Relaxed crystal structures

TiNb5C6 (C2/m), relaxed in r2SCAN:
{"group": "C2/m", "cell": {"a": 5.459, "b": 9.459, "c": 5.459, "beta": 109.46}, "sites": [["Ti", "2a", 0, 0, 0], ["Nb", "2d", 0, 0.5, 0.5], ["Nb", "4g", 0, 0.3334, 0], ["Nb", "4h", 0, 0.1652, 0.5], ["C", "4i", 0.2468, 0, 0.7533], ["C", "8j", 0.2473, 0.1646, 0.2481]]}

TiNb5C6 (C2/m), relaxed in PBEsol:
{"group": "C2/m", "cell": {"a": 5.42, "b": 9.391, "c": 5.42, "beta": 109.47}, "sites": [["Ti", "2a", 0, 0, 0], ["Nb", "2d", 0, 0.5, 0.5], ["Nb", "4g", 0, 0.3333, 0], ["Nb", "4h", 0, 0.1656, 0.5], ["C", "4i", 0.2468, 0, 0.7533], ["C", "8j", 0.2472, 0.1646, 0.2479]]}

TaNb5C6 (C2/m), relaxed in r2SCAN:
{"group": "C2/m", "cell": {"a": 5.484, "b": 9.503, "c": 5.486, "beta": 109.48}, "sites": [["Ta", "2a", 0, 0, 0], ["Nb", "2d", 0, 0.5, 0.5], ["Nb", "4g", 0, 0.3326, 0], ["Nb", "4h", 0, 0.1679, 0.5], ["C", "4i", 0.2482, 0, 0.7517], ["C", "8j", 0.2483, 0.1652, 0.2486]]}

UNbC2 (R-3m), relaxed in r2SCAN:
{"group": "R-3m", "cell": {"a": 3.26, "c": 17.004}, "sites": [["U", "3a", 0, 0, 0], ["Nb", "3b", 0, 0, 0.5], ["C", "6c", 0, 0, 0.2416]]}

ThNbC2 (R-3m), relaxed in r2SCAN:
{"group": "R-3m", "cell": {"a": 3.391, "c": 17.541}, "sites": [["Th", "3a", 0, 0, 0], ["Nb", "3b", 0, 0, 0.5], ["C", "6c", 0, 0, 0.2362]]}

UNbC2 (R-3m), relaxed in PBEsol:
{"group": "R-3m", "cell": {"a": 3.219, "c": 16.757}, "sites": [["U", "3a", 0, 0, 0], ["Nb", "3b", 0, 0, 0.5], ["C", "6c", 0, 0, 0.2425]]}

ScNb4C4 (I4/m), relaxed in r2SCAN:
{"group": "I4/m", "cell": {"a": 7.18, "c": 4.446}, "sites": [["Sc", "2a", 0, 0, 0], ["Nb", "8h", 0.1808, 0.3841, 0], ["C", "8h", 0.0992, 0.6973, 0]]}

ScNb4C4 (C2/m), relaxed in r2SCAN:
{"group": "C2/m", "cell": {"a": 10.607, "b": 3.161, "c": 7.787, "beta": 120.21}, "sites": [["Sc", "2a", 0, 0, 0], ["Nb", "4i", 0.2096, 0, 0.8068], ["Nb", "4i", 0.3975, 0, 0.6111], ["C", "4i", 0.2007, 0, 0.306], ["C", "4i", 0.3956, 0, 0.1027]]}

Nb5C4 (I4/m), relaxed in r2SCAN:
{"group": "I4/m", "cell": {"a": 7.022, "c": 4.507}, "sites": [["Nb", "2a", 0, 0, 0], ["Nb", "8h", 0.1903, 0.3905, 0], ["C", "8h", 0.0978, 0.7002, 0]]}
